Relaxed structures from a DFT study of Co on Te's site in free-standing monolayer 2H-MoTe2

They can include metastable forms and reference structures, such as a clean host or a free molecule. Learned potentials proposed many of the starting structures, and made any amorphous part.

A slab (CoMo36Te71, charge -2, net moment 3 μB), relaxed in HSE06:
108
Lattice="21.0747 0 0 -10.5374 18.2512 0 0 0 20" pbc="T T F"
Te 3.594 2 8.147
Te 17.48 2 8.147
Te 0 2.056 8.223
Te -1.772 5.105 8.174
Te 1.772 5.105 8.174
Te -8.75 17.243 8.199
Te -5.227 17.217 8.24
Te 5.227 17.217 8.24
Te 8.75 17.243 8.199
Te 7.054 2.02 8.251
Te 10.537 2.024 8.277
Te 14.021 2.02 8.251
Te 5.268 5.071 8.272
Te 8.785 5.074 8.273
Te 12.29 5.074 8.273
Te 15.807 5.071 8.272
Te -3.519 8.129 8.254
Te 0 8.108 8.272
Te 3.519 8.129 8.254
Te 7.028 8.121 8.279
Te 10.537 8.123 8.294
Te 14.047 8.121 8.279
Te -5.27 11.16 8.287
Te -1.755 11.153 8.267
Te 1.755 11.153 8.267
Te 5.27 11.16 8.287
Te 8.783 11.171 8.284
Te 12.292 11.171 8.284
Te -7.019 14.202 8.263
Te -3.501 14.183 8.265
Te 0 14.183 8.274
Te 3.501 14.183 8.265
Te 7.019 14.202 8.263
Te 10.537 14.226 8.28
Te -1.74 17.222 8.257
Te 1.74 17.222 8.257
Mo 0 -0.002 9.948
Mo 1.891 3.052 9.899
Mo 19.183 3.053 9.899
Mo 3.563 0.008 9.996
Mo 17.512 0.008 9.996
Mo 5.278 3.003 10.019
Mo 15.797 3.003 10.019
Mo 0 6.037 10.005
Mo -3.484 6.103 10.024
Mo 3.484 6.103 10.024
Mo -1.769 9.13 10.049
Mo 1.769 9.13 10.049
Mo -8.759 15.248 10.036
Mo -5.251 15.201 10.045
Mo 5.251 15.2 10.045
Mo 8.759 15.248 10.036
Mo -3.483 18.241 10.039
Mo 3.483 18.241 10.039
Mo 8.782 3.043 10.056
Mo 12.293 3.043 10.056
Mo 7.033 6.089 10.054
Mo 10.537 6.082 10.066
Mo 14.042 6.09 10.054
Mo -5.264 9.122 10.063
Mo 5.264 9.122 10.063
Mo 8.775 9.142 10.071
Mo 12.3 9.142 10.071
Mo -7.027 12.185 10.066
Mo -3.499 12.168 10.062
Mo 0 12.155 10.059
Mo 3.499 12.168 10.062
Mo 7.027 12.186 10.066
Mo 10.537 12.188 10.066
Mo -1.753 15.204 10.055
Mo 1.753 15.204 10.055
Mo 0 18.235 10.054
Co 0 2.119 11.348
Te 3.474 2.01 11.798
Te 7.014 2.018 11.827
Te 10.537 2.021 11.836
Te 14.06 2.018 11.827
Te 17.601 2.01 11.798
Te -1.736 4.981 11.782
Te 1.736 4.981 11.782
Te 5.241 5.049 11.794
Te 15.834 5.049 11.794
Te 8.774 5.067 11.847
Te 12.301 5.067 11.847
Te -3.5 8.093 11.842
Te 0 8.065 11.797
Te 3.5 8.093 11.842
Te 7.019 8.109 11.849
Te 10.537 8.119 11.847
Te 14.056 8.109 11.849
Te -1.752 11.14 11.848
Te 1.752 11.14 11.848
Te -5.266 11.159 11.842
Te 5.266 11.159 11.842
Te -7.029 14.233 11.838
Te -3.509 14.196 11.844
Te 0 14.187 11.839
Te 3.509 14.196 11.844
Te 7.029 14.233 11.838
Te 10.537 14.259 11.817
Te -5.262 17.244 11.81
Te -1.754 17.231 11.842
Te 1.754 17.231 11.842
Te 5.262 17.244 11.81
Te -8.795 17.34 11.788
Te 8.795 17.34 11.788
Te 8.782 11.178 11.853
Te 12.292 11.178 11.853

A slab (CoMo36Te71, charge +1, net moment 2 μB), relaxed in rev-vdW-DF2:
108
Lattice="21.2289 0 0 -10.6145 18.3848 0 0 0 20" pbc="T T F"
Te 0 2.043 8.116
Te 3.544 2.055 8.161
Te 7.08 2.051 8.242
Te 14.15 2.05 8.243
Te 17.685 2.054 8.162
Te -1.782 5.106 8.162
Te 1.782 5.106 8.161
Te -3.546 8.17 8.243
Te 3.546 8.17 8.242
Te -7.082 14.293 8.242
Te 7.081 14.293 8.243
Te -8.853 17.353 8.162
Te -1.77 17.367 8.25
Te 8.853 17.353 8.162
Te 10.614 2.047 8.265
Te 5.308 5.107 8.252
Te 8.848 5.11 8.255
Te 12.381 5.11 8.255
Te 15.922 5.107 8.252
Te 0 8.164 8.254
Te 7.081 8.172 8.255
Te 10.615 8.171 8.264
Te 14.149 8.172 8.255
Te -5.311 11.233 8.265
Te -1.772 11.233 8.25
Te 1.771 11.233 8.25
Te 5.311 11.233 8.265
Te 8.847 11.232 8.255
Te 12.382 11.232 8.255
Te -3.541 14.298 8.25
Te 0 14.299 8.263
Te 3.541 14.298 8.25
Te 10.614 14.299 8.251
Te -5.314 17.368 8.254
Te 1.769 17.367 8.25
Te 5.314 17.367 8.254
Mo 0 0.017 9.959
Mo 3.468 0.041 10.006
Mo 17.761 0.04 10.006
Mo 5.275 3.045 10.04
Mo 15.954 3.045 10.04
Mo -1.755 3.057 9.958
Mo 1.756 3.057 9.958
Mo 0 6.047 10.006
Mo -3.505 6.11 10.04
Mo 3.505 6.11 10.04
Mo -8.845 15.359 10.04
Mo 8.845 15.359 10.04
Mo 7.073 0.017 10.055
Mo 14.156 0.017 10.056
Mo 8.833 3.072 10.068
Mo 12.396 3.072 10.068
Mo 7.078 6.13 10.065
Mo 10.615 6.126 10.073
Mo 14.151 6.129 10.065
Mo -1.782 9.181 10.056
Mo 1.782 9.181 10.055
Mo 5.307 9.178 10.068
Mo 8.843 9.194 10.073
Mo 12.386 9.194 10.073
Mo 15.922 9.178 10.068
Mo 0 12.243 10.065
Mo -3.535 12.259 10.066
Mo 3.535 12.258 10.066
Mo 7.089 12.264 10.068
Mo 10.614 12.255 10.065
Mo 14.14 12.264 10.068
Mo -5.324 15.315 10.055
Mo -1.781 15.328 10.064
Mo 1.78 15.327 10.065
Mo 5.323 15.315 10.056
Mo 0 18.381 10.066
Co 0.001 2.044 11.313
Te 3.452 2.045 11.838
Te 17.777 2.045 11.839
Te -1.728 5.031 11.839
Te 1.728 5.031 11.838
Te 0 8.116 11.828
Te -8.891 17.437 11.838
Te -5.355 17.391 11.827
Te 5.354 17.391 11.828
Te 8.89 17.437 11.839
Te 7.048 2.049 11.87
Te 10.614 2.046 11.871
Te 14.181 2.049 11.87
Te 5.288 5.096 11.85
Te 8.84 5.107 11.884
Te 12.389 5.107 11.884
Te 15.941 5.096 11.851
Te -3.529 8.143 11.87
Te 3.529 8.143 11.87
Te 7.074 8.167 11.884
Te 10.615 8.171 11.883
Te 14.155 8.167 11.884
Te -5.31 11.234 11.871
Te -1.769 11.222 11.875
Te 1.769 11.222 11.875
Te 5.31 11.234 11.871
Te 8.848 11.24 11.884
Te 12.381 11.24 11.884
Te -7.096 14.321 11.87
Te -3.55 14.306 11.874
Te 0 14.299 11.866
Te 3.55 14.306 11.875
Te 7.096 14.321 11.87
Te 10.614 14.322 11.851
Te -1.781 17.371 11.875
Te 1.78 17.37 11.875

A slab (CoMo81Te161, charge +1, net moment 2 μB), relaxed in r2SCAN+rVV10:
243
Lattice="31.8562 0 0 -15.9281 27.5883 0 0 0 20" pbc="T T F"
Te 0 2.044 8.12
Te 3.548 2.058 8.134
Te 28.308 2.058 8.134
Te -1.787 5.109 8.134
Te 1.787 5.109 8.134
Te -14.167 26.552 8.135
Te 14.167 26.552 8.134
Te 7.083 2.052 8.233
Te 24.773 2.052 8.233
Te 5.31 5.11 8.243
Te 26.546 5.11 8.243
Te -3.549 8.174 8.233
Te 0 8.162 8.242
Te 3.549 8.174 8.233
Te -12.394 23.493 8.233
Te 12.394 23.493 8.233
Te 15.928 23.5 8.243
Te -10.63 26.573 8.242
Te 10.63 26.573 8.242
Te 10.619 2.049 8.271
Te 14.159 2.048 8.28
Te 17.698 2.048 8.28
Te 21.238 2.049 8.271
Te 8.855 5.114 8.257
Te 12.391 5.113 8.278
Te 15.928 5.112 8.286
Te 19.465 5.113 8.278
Te 23.001 5.114 8.257
Te 7.087 8.177 8.257
Te 10.623 8.177 8.28
Te 14.16 8.177 8.287
Te 17.696 8.177 8.287
Te 21.233 8.177 8.28
Te 24.77 8.177 8.257
Te -5.314 11.237 8.271
Te -1.772 11.238 8.251
Te 1.772 11.238 8.251
Te 5.314 11.237 8.271
Te 8.854 11.24 8.278
Te 12.391 11.24 8.287
Te 15.928 11.24 8.291
Te 19.465 11.24 8.287
Te 23.002 11.24 8.279
Te -7.083 14.303 8.28
Te -3.543 14.303 8.274
Te 0 14.302 8.273
Te 3.543 14.303 8.273
Te 7.083 14.303 8.28
Te 10.622 14.303 8.286
Te 14.159 14.303 8.287
Te 17.697 14.303 8.287
Te 21.235 14.303 8.287
Te -8.852 17.368 8.28
Te -5.312 17.369 8.282
Te -1.771 17.369 8.279
Te 1.771 17.369 8.279
Te 5.312 17.369 8.282
Te 8.852 17.368 8.28
Te 12.391 17.366 8.278
Te 15.928 17.365 8.28
Te 19.466 17.366 8.279
Te -10.623 20.434 8.271
Te -7.083 20.434 8.274
Te -3.541 20.436 8.279
Te 0 20.436 8.283
Te 3.541 20.436 8.279
Te 7.083 20.434 8.273
Te 10.623 20.433 8.271
Te 14.16 20.428 8.257
Te 17.697 20.428 8.258
Te -8.852 23.5 8.251
Te -5.312 23.503 8.273
Te -1.77 23.503 8.279
Te 1.77 23.503 8.279
Te 5.312 23.503 8.273
Te 8.852 23.5 8.251
Te -7.08 26.57 8.251
Te -3.54 26.57 8.274
Te 0 26.57 8.282
Te 3.54 26.57 8.273
Te 7.08 26.57 8.251
Mo 0 0.002 9.913
Mo -1.769 3.064 9.913
Mo 1.769 3.065 9.912
Mo 3.454 0.049 9.968
Mo 7.069 0.02 10.03
Mo 24.787 0.02 10.03
Mo 28.402 0.049 9.968
Mo 5.271 3.04 10.01
Mo 26.585 3.04 10.01
Mo 0 6.032 9.968
Mo -3.499 6.11 10.01
Mo 3.499 6.11 10.01
Mo 7.076 6.129 10.045
Mo 24.78 6.129 10.045
Mo -1.782 9.177 10.03
Mo 1.782 9.177 10.03
Mo 15.928 21.461 10.045
Mo -10.641 24.522 10.03
Mo 10.641 24.522 10.03
Mo -14.156 24.569 10.01
Mo 14.156 24.569 10.01
Mo 10.605 0.001 10.06
Mo 14.153 0.005 10.073
Mo 17.703 0.005 10.073
Mo 21.251 0.001 10.059
Mo 8.828 3.072 10.051
Mo 12.383 3.069 10.071
Mo 15.928 3.067 10.077
Mo 19.473 3.069 10.071
Mo 23.028 3.072 10.051
Mo 10.612 6.128 10.068
Mo 14.155 6.132 10.08
Mo 17.701 6.132 10.08
Mo 21.244 6.128 10.069
Mo 5.304 9.175 10.051
Mo 8.843 9.192 10.068
Mo 12.388 9.196 10.081
Mo 15.928 9.196 10.085
Mo 19.468 9.196 10.081
Mo 23.013 9.192 10.068
Mo 26.552 9.175 10.051
Mo -3.533 12.249 10.06
Mo 0 12.24 10.053
Mo 3.533 12.249 10.059
Mo 7.08 12.255 10.071
Mo 10.619 12.258 10.08
Mo 14.158 12.262 10.085
Mo 17.698 12.262 10.085
Mo 21.238 12.258 10.08
Mo 24.776 12.255 10.071
Mo -8.85 15.326 10.078
Mo -5.311 15.32 10.073
Mo -1.772 15.319 10.069
Mo 1.772 15.319 10.069
Mo 5.311 15.32 10.073
Mo 8.85 15.326 10.077
Mo 12.391 15.329 10.08
Mo 15.928 15.328 10.081
Mo 19.465 15.329 10.08
Mo -7.086 18.395 10.073
Mo -3.541 18.391 10.074
Mo 0 18.388 10.074
Mo 3.541 18.391 10.074
Mo 7.086 18.395 10.073
Mo 10.625 18.395 10.071
Mo 14.159 18.399 10.069
Mo 17.697 18.399 10.069
Mo 21.232 18.395 10.071
Mo -8.856 21.469 10.06
Mo -5.317 21.46 10.069
Mo -1.773 21.46 10.074
Mo 1.773 21.46 10.074
Mo 5.317 21.46 10.069
Mo 8.857 21.469 10.059
Mo 12.404 21.473 10.051
Mo 19.452 21.473 10.051
Mo -7.098 24.534 10.053
Mo -3.545 24.529 10.069
Mo 0 24.525 10.074
Mo 3.545 24.529 10.069
Mo 7.098 24.534 10.053
Co 0.001 2.045 11.319
Te 3.447 2.046 11.788
Te 7.039 2.049 11.83
Te 24.817 2.049 11.83
Te 28.409 2.046 11.788
Te -1.725 5.027 11.788
Te 1.725 5.027 11.788
Te 5.28 5.092 11.804
Te 26.576 5.092 11.804
Te -3.524 8.137 11.83
Te 0 8.102 11.778
Te 3.524 8.137 11.83
Te -1.765 11.208 11.844
Te 1.765 11.208 11.844
Te -12.413 23.533 11.83
Te -8.874 23.521 11.844
Te 8.874 23.521 11.844
Te 12.413 23.533 11.83
Te 15.928 23.535 11.804
Te -14.207 26.646 11.788
Te -10.682 26.603 11.778
Te -7.109 26.578 11.844
Te 7.109 26.578 11.844
Te 10.681 26.603 11.778
Te 14.207 26.646 11.788
Te 10.598 2.047 11.851
Te 14.152 2.046 11.869
Te 17.704 2.046 11.869
Te 21.258 2.047 11.851
Te 8.832 5.106 11.853
Te 12.38 5.108 11.869
Te 15.928 5.109 11.873
Te 19.476 5.108 11.869
Te 23.025 5.106 11.853
Te 7.068 8.161 11.853
Te 10.611 8.17 11.866
Te 14.156 8.173 11.878
Te 17.7 8.173 11.878
Te 21.245 8.17 11.866
Te 24.789 8.161 11.853
Te -5.302 11.22 11.851
Te 5.302 11.22 11.851
Te 8.844 11.232 11.869
Te 12.386 11.238 11.878
Te 15.928 11.24 11.88
Te 19.47 11.238 11.878
Te 23.012 11.232 11.869
Te -7.078 14.299 11.869
Te -3.538 14.29 11.862
Te 0 14.285 11.854
Te 3.538 14.29 11.861
Te 7.078 14.299 11.869
Te 10.618 14.305 11.873
Te 14.158 14.308 11.878
Te 17.698 14.308 11.878
Te 21.238 14.305 11.873
Te -8.854 17.375 11.869
Te -5.313 17.368 11.866
Te -1.771 17.363 11.866
Te 1.771 17.363 11.866
Te 5.313 17.368 11.866
Te 8.854 17.375 11.869
Te 12.392 17.378 11.869
Te 15.928 17.379 11.866
Te 19.464 17.378 11.869
Te -7.091 20.445 11.862
Te -3.546 20.438 11.866
Te 0 20.436 11.867
Te 3.546 20.438 11.866
Te 7.091 20.445 11.861
Te -10.632 20.452 11.851
Te 10.632 20.452 11.851
Te 14.164 20.452 11.853
Te 17.692 20.452 11.853
Te -5.327 23.511 11.854
Te -1.775 23.506 11.866
Te 1.775 23.506 11.866
Te 5.327 23.511 11.854
Te -3.553 26.573 11.861
Te 0 26.571 11.866
Te 3.553 26.573 11.861

A slab (CoMo36Te71, net moment 1 μB), relaxed in r2SCAN+rVV10:
108
Lattice="21.2375 0 0 -10.6187 18.3922 0 0 0 20" pbc="T T F"
Te -0.064 2.007 8.146
Te -1.786 5.232 8.093
Te -8.751 17.295 8.092
Te 17.681 2.062 8.2
Te -3.542 8.229 8.239
Te -7.033 14.276 8.239
Te 8.855 17.346 8.199
Te 3.464 2.063 8.272
Te 7.054 2.058 8.305
Te 10.614 2.057 8.323
Te 14.166 2.062 8.302
Te 1.749 5.034 8.272
Te 5.28 5.092 8.319
Te 8.826 5.106 8.319
Te 12.372 5.11 8.299
Te 15.921 5.119 8.27
Te 3.539 8.145 8.305
Te 0.022 8.201 8.266
Te 7.065 8.156 8.318
Te 10.602 8.165 8.307
Te 14.15 8.181 8.272
Te 5.318 11.229 8.323
Te 8.842 11.225 8.299
Te 12.39 11.229 8.272
Te -5.291 11.251 8.267
Te -1.74 11.269 8.266
Te 1.799 11.253 8.296
Te -3.5 14.316 8.266
Te 0.037 14.327 8.302
Te 3.572 14.321 8.311
Te 7.099 14.302 8.301
Te 10.624 14.293 8.27
Te -5.276 17.377 8.267
Te -1.744 17.389 8.296
Te 1.8 17.391 8.311
Te 5.351 17.394 8.318
Mo -1.796 3.23 9.89
Mo -10.49 18.287 9.888
Mo 1.588 2.961 10.035
Mo -0.032 6.105 10.009
Mo -3.511 6.171 10.008
Mo -1.768 9.219 10.048
Mo -8.8 15.332 10.008
Mo -5.289 15.317 10.048
Mo -7.118 18.377 10.009
Mo 7.089 0.01 10.082
Mo 10.638 0.006 10.105
Mo 14.191 0.029 10.102
Mo 17.788 0.051 10.066
Mo 5.246 3.041 10.094
Mo 8.824 3.068 10.112
Mo 12.402 3.08 10.104
Mo 15.978 3.074 10.062
Mo 3.487 6.089 10.094
Mo 7.054 6.116 10.117
Mo 10.609 6.125 10.105
Mo 14.154 6.145 10.071
Mo -5.307 9.207 10.057
Mo 1.784 9.2 10.082
Mo 5.299 9.174 10.111
Mo 8.839 9.19 10.105
Mo 12.39 9.197 10.079
Mo -7.069 12.259 10.057
Mo -3.516 12.275 10.062
Mo 0.021 12.27 10.083
Mo 3.555 12.275 10.105
Mo 7.098 12.266 10.104
Mo 10.629 12.251 10.07
Mo -1.752 15.341 10.083
Mo 1.805 15.348 10.103
Mo 5.35 15.341 10.101
Mo 8.881 15.365 10.061
Co -0.728 1.621 11.196
Te 3.379 2 11.837
Te 1.652 4.992 11.837
Te -1.761 5.123 11.812
Te 15.968 5.141 11.827
Te -0.008 8.148 11.826
Te -3.528 8.183 11.837
Te -7.066 14.311 11.837
Te 10.666 14.324 11.827
Te -8.834 17.372 11.811
Te -5.337 17.377 11.826
Te 7.031 2.036 11.891
Te 10.621 2.054 11.894
Te 14.211 2.077 11.883
Te 17.834 2.107 11.86
Te 5.254 5.077 11.895
Te 8.834 5.105 11.908
Te 12.403 5.124 11.891
Te 3.509 8.137 11.891
Te 7.068 8.164 11.908
Te 10.624 8.178 11.888
Te 14.171 8.186 11.866
Te -5.294 11.249 11.851
Te -1.758 11.244 11.862
Te 1.778 11.239 11.885
Te 5.319 11.237 11.894
Te 8.869 11.245 11.891
Te 12.405 11.245 11.866
Te -3.53 14.313 11.862
Te 0.019 14.316 11.878
Te 3.575 14.324 11.898
Te 7.134 14.334 11.883
Te -1.766 17.378 11.885
Te 1.804 17.392 11.898
Te 5.384 17.414 11.867
Te 8.971 17.455 11.86

A slab (CoMo36Te71, net moment 1 μB), relaxed in rev-vdW-DF2:
108
Lattice="21.2289 0 0 -10.6145 18.3848 0 0 0 20" pbc="T T F"
Te -0.072 2.001 8.118
Te -1.794 5.225 8.074
Te -8.755 17.283 8.073
Te 17.671 2.055 8.209
Te -3.547 8.22 8.232
Te -7.039 14.267 8.232
Te 8.846 17.34 8.208
Te 3.453 2.052 8.26
Te 7.044 2.051 8.292
Te 10.603 2.051 8.313
Te 14.156 2.057 8.299
Te 1.735 5.028 8.26
Te 5.267 5.083 8.307
Te 8.815 5.099 8.308
Te 12.361 5.103 8.291
Te 15.908 5.114 8.258
Te 3.529 8.139 8.292
Te 7.054 8.149 8.308
Te 0.015 8.191 8.259
Te 10.591 8.157 8.296
Te 14.138 8.174 8.263
Te -5.295 11.242 8.258
Te 1.791 11.245 8.288
Te 5.309 11.221 8.313
Te 8.831 11.217 8.29
Te 12.379 11.221 8.263
Te -1.746 11.26 8.257
Te -3.505 14.307 8.257
Te 0.031 14.317 8.294
Te 3.566 14.313 8.306
Te 7.09 14.295 8.299
Te 10.613 14.284 8.257
Te -5.283 17.366 8.259
Te -1.75 17.378 8.288
Te 1.795 17.381 8.306
Te 5.344 17.385 8.312
Mo -1.787 3.226 9.904
Mo -10.483 18.288 9.903
Mo 1.574 2.951 10.026
Mo -0.048 6.092 10.014
Mo -3.517 6.158 10.014
Mo -8.809 15.324 10.014
Mo -7.132 18.361 10.013
Mo 7.079 0.007 10.088
Mo 10.626 0.004 10.113
Mo 14.184 0.021 10.114
Mo 17.759 0.039 10.096
Mo 5.235 3.029 10.096
Mo 8.812 3.061 10.116
Mo 12.388 3.073 10.112
Mo 15.966 3.079 10.072
Mo 3.472 6.084 10.096
Mo 7.042 6.108 10.12
Mo 10.596 6.119 10.11
Mo 14.145 6.139 10.076
Mo -5.312 9.199 10.064
Mo -1.773 9.211 10.054
Mo 1.777 9.191 10.088
Mo 5.287 9.165 10.116
Mo 8.828 9.181 10.11
Mo 12.377 9.188 10.084
Mo -7.073 12.249 10.064
Mo 10.62 12.244 10.076
Mo -3.521 12.266 10.069
Mo 0.013 12.262 10.09
Mo 3.548 12.265 10.113
Mo 7.087 12.255 10.111
Mo -5.293 15.308 10.054
Mo -1.758 15.33 10.09
Mo 1.797 15.337 10.112
Mo 5.341 15.337 10.114
Mo 8.881 15.351 10.072
Co -0.87 1.54 11.118
Te -1.77 5.111 11.842
Te -0.016 8.136 11.846
Te -8.843 17.36 11.842
Te -5.346 17.368 11.846
Te 3.361 1.996 11.851
Te 7.018 2.032 11.912
Te 10.607 2.05 11.917
Te 14.199 2.075 11.906
Te 17.809 2.103 11.9
Te 1.64 4.978 11.85
Te 5.241 5.069 11.91
Te 8.821 5.099 11.927
Te 12.39 5.119 11.911
Te 15.955 5.141 11.854
Te 3.499 8.126 11.912
Te -3.533 8.174 11.857
Te 7.057 8.154 11.927
Te 10.612 8.17 11.909
Te 14.158 8.179 11.888
Te -5.299 11.24 11.874
Te -1.765 11.235 11.885
Te 1.769 11.229 11.907
Te 5.31 11.225 11.917
Te 8.859 11.235 11.911
Te 12.393 11.236 11.887
Te -7.072 14.303 11.857
Te -3.537 14.303 11.885
Te 0.011 14.306 11.902
Te 3.566 14.312 11.922
Te 7.127 14.323 11.905
Te 10.66 14.311 11.854
Te -1.774 17.367 11.907
Te 1.794 17.381 11.922
Te 5.365 17.397 11.908
Te 8.957 17.435 11.899

A slab (CoMo81Te161, net moment 1 μB), relaxed in r2SCAN+rVV10:
243
Lattice="31.8562 0 0 -15.9281 27.5883 0 0 0 20" pbc="T T F"
Te -0.075 2 8.118
Te -1.797 5.233 8.065
Te -14.064 26.48 8.065
Te 3.455 2.056 8.25
Te 28.291 2.058 8.173
Te 1.738 5.029 8.25
Te 26.531 5.121 8.247
Te -3.559 8.236 8.224
Te 0.007 8.199 8.248
Te -12.345 23.453 8.224
Te 15.93 23.481 8.247
Te 14.158 26.537 8.173
Te -10.594 26.56 8.248
Te 10.598 2.049 8.333
Te 14.148 2.048 8.342
Te 17.695 2.047 8.34
Te 21.24 2.048 8.326
Te 7.042 2.051 8.299
Te 24.781 2.057 8.289
Te 5.27 5.086 8.311
Te 8.819 5.102 8.335
Te 12.366 5.106 8.346
Te 15.911 5.106 8.343
Te 19.453 5.107 8.325
Te 22.99 5.11 8.29
Te 3.527 8.139 8.299
Te 7.058 8.152 8.335
Te 10.596 8.161 8.349
Te 14.136 8.165 8.345
Te 17.677 8.168 8.33
Te 21.218 8.174 8.305
Te 24.757 8.191 8.263
Te 1.779 11.247 8.293
Te 5.303 11.219 8.333
Te 8.835 11.222 8.346
Te 12.369 11.225 8.345
Te 15.908 11.228 8.332
Te 19.451 11.234 8.312
Te 22.994 11.247 8.289
Te -5.318 11.269 8.27
Te -1.764 11.273 8.261
Te -7.079 14.316 8.286
Te -3.531 14.326 8.286
Te 0.014 14.322 8.302
Te 3.55 14.307 8.325
Te 7.078 14.294 8.342
Te 10.608 14.291 8.343
Te 14.142 14.29 8.33
Te 17.685 14.293 8.312
Te 21.231 14.301 8.297
Te -8.839 17.365 8.286
Te -5.295 17.379 8.294
Te -1.752 17.385 8.307
Te 1.788 17.382 8.326
Te 5.321 17.374 8.34
Te 8.85 17.366 8.34
Te 12.379 17.359 8.325
Te 15.918 17.354 8.305
Te 19.468 17.355 8.289
Te -10.598 20.414 8.27
Te -7.057 20.433 8.286
Te -3.518 20.444 8.307
Te 0.021 20.448 8.327
Te 3.559 20.446 8.338
Te 7.094 20.443 8.339
Te 10.624 20.436 8.326
Te 14.151 20.42 8.29
Te 17.702 20.41 8.264
Te -8.817 23.489 8.261
Te -5.288 23.505 8.302
Te -1.751 23.511 8.326
Te 1.789 23.513 8.338
Te 5.33 23.513 8.34
Te 8.868 23.513 8.322
Te 12.402 23.498 8.289
Te -7.068 26.57 8.293
Te -3.533 26.575 8.325
Te 0.009 26.575 8.34
Te 3.553 26.576 8.339
Te 7.099 26.578 8.322
Te 10.651 26.585 8.302
Mo -1.806 3.23 9.859
Mo -15.804 27.475 9.859
Mo 28.403 0.05 10.042
Mo 1.574 2.953 10.008
Mo 26.597 3.075 10.039
Mo -0.047 6.099 9.985
Mo -3.521 6.17 9.984
Mo -5.32 9.213 10.048
Mo -1.783 9.216 10.033
Mo -12.379 21.44 10.049
Mo -14.115 24.52 9.984
Mo -10.608 24.502 10.033
Mo 14.191 24.561 10.039
Mo -12.439 27.564 9.985
Mo 7.069 -0.002 10.072
Mo 14.157 0.002 10.131
Mo 17.709 0.006 10.135
Mo 21.263 0.01 10.124
Mo 24.814 0.027 10.095
Mo 5.227 3.031 10.081
Mo 8.802 3.055 10.117
Mo 12.368 3.061 10.135
Mo 15.922 3.065 10.137
Mo 19.474 3.07 10.125
Mo 23.029 3.079 10.098
Mo 3.469 6.077 10.081
Mo 7.033 6.104 10.124
Mo 10.587 6.116 10.14
Mo 14.14 6.124 10.141
Mo 17.69 6.129 10.128
Mo 21.237 6.132 10.102
Mo 24.774 6.148 10.056
Mo 1.762 9.188 10.072
Mo 5.277 9.161 10.117
Mo 8.821 9.176 10.14
Mo 12.367 9.184 10.143
Mo 15.914 9.189 10.131
Mo 19.458 9.195 10.11
Mo 23.004 9.202 10.08
Mo 7.066 12.246 10.135
Mo 10.604 12.248 10.141
Mo -7.084 12.271 10.076
Mo -3.537 12.272 10.067
Mo -0.002 12.264 10.08
Mo 3.53 12.255 10.111
Mo 14.145 12.253 10.131
Mo 17.689 12.256 10.113
Mo 21.231 12.261 10.093
Mo -8.848 15.328 10.084
Mo -5.307 15.332 10.083
Mo -1.765 15.335 10.092
Mo 1.776 15.331 10.112
Mo 5.31 15.325 10.131
Mo 8.845 15.322 10.137
Mo 12.383 15.321 10.128
Mo 15.922 15.319 10.11
Mo 19.464 15.322 10.093
Mo -10.613 18.383 10.076
Mo -7.074 18.392 10.083
Mo -3.53 18.398 10.097
Mo 0.011 18.399 10.114
Mo 3.551 18.399 10.129
Mo 7.09 18.398 10.135
Mo 10.626 18.395 10.125
Mo 14.16 18.391 10.102
Mo 17.701 18.386 10.08
Mo 15.942 21.446 10.056
Mo -8.838 21.454 10.067
Mo -5.3 21.458 10.093
Mo -1.759 21.464 10.114
Mo 1.786 21.467 10.129
Mo 5.329 21.469 10.133
Mo 8.87 21.474 10.124
Mo 12.412 21.47 10.098
Mo -7.078 24.52 10.08
Mo -3.533 24.526 10.112
Mo 0.012 24.529 10.129
Mo 3.559 24.534 10.133
Mo 7.112 24.542 10.123
Mo 10.661 24.541 10.095
Mo -5.32 27.583 10.111
Co -0.722 1.627 11.166
Te 3.356 1.988 11.816
Te 28.454 2.106 11.834
Te 1.629 4.978 11.816
Te -1.773 5.117 11.786
Te 26.587 5.139 11.808
Te -0.029 8.134 11.811
Te -3.539 8.177 11.82
Te -12.386 23.5 11.82
Te 15.974 23.521 11.808
Te -14.153 26.559 11.786
Te -10.668 26.562 11.811
Te 14.281 26.654 11.834
Te 7 2.021 11.884
Te 10.579 2.033 11.911
Te 14.145 2.042 11.927
Te 17.706 2.051 11.926
Te 21.268 2.061 11.907
Te 24.843 2.079 11.872
Te 5.225 5.061 11.889
Te 8.8 5.086 11.922
Te 12.364 5.099 11.933
Te 15.922 5.109 11.929
Te 19.478 5.117 11.913
Te 23.034 5.127 11.882
Te 3.48 8.118 11.884
Te 7.035 8.144 11.922
Te 10.591 8.158 11.935
Te 14.146 8.169 11.932
Te 17.698 8.176 11.917
Te 21.247 8.181 11.89
Te 24.788 8.183 11.858
Te -5.307 11.243 11.857
Te -1.777 11.231 11.858
Te 1.748 11.219 11.883
Te 5.28 11.211 11.911
Te 8.828 11.223 11.933
Te 12.377 11.232 11.932
Te 15.925 11.238 11.919
Te 19.47 11.242 11.9
Te 23.012 11.243 11.877
Te -7.077 14.307 11.877
Te -3.54 14.303 11.875
Te -0.005 14.298 11.888
Te 3.532 14.295 11.912
Te 7.071 14.294 11.927
Te 10.615 14.3 11.929
Te 14.159 14.304 11.917
Te 17.701 14.306 11.9
Te 21.241 14.307 11.884
Te -8.846 17.371 11.877
Te -5.308 17.371 11.882
Te -1.768 17.37 11.896
Te 1.773 17.37 11.912
Te 5.316 17.372 11.925
Te 8.859 17.374 11.926
Te 12.401 17.376 11.913
Te 15.938 17.375 11.89
Te 19.473 17.373 11.877
Te -10.615 20.436 11.857
Te -7.081 20.437 11.875
Te -3.539 20.437 11.896
Te 0.007 20.44 11.913
Te 3.555 20.444 11.924
Te 7.104 20.45 11.924
Te 14.187 20.45 11.882
Te 17.711 20.441 11.858
Te 10.649 20.454 11.907
Te -8.86 23.5 11.858
Te -5.318 23.501 11.888
Te -1.768 23.504 11.912
Te 1.785 23.51 11.924
Te 5.34 23.519 11.921
Te 8.897 23.53 11.907
Te 12.452 23.54 11.872
Te -7.108 26.558 11.883
Te -3.552 26.564 11.912
Te 0.005 26.571 11.925
Te 3.564 26.581 11.924
Te 7.128 26.594 11.907
Te 10.703 26.615 11.855
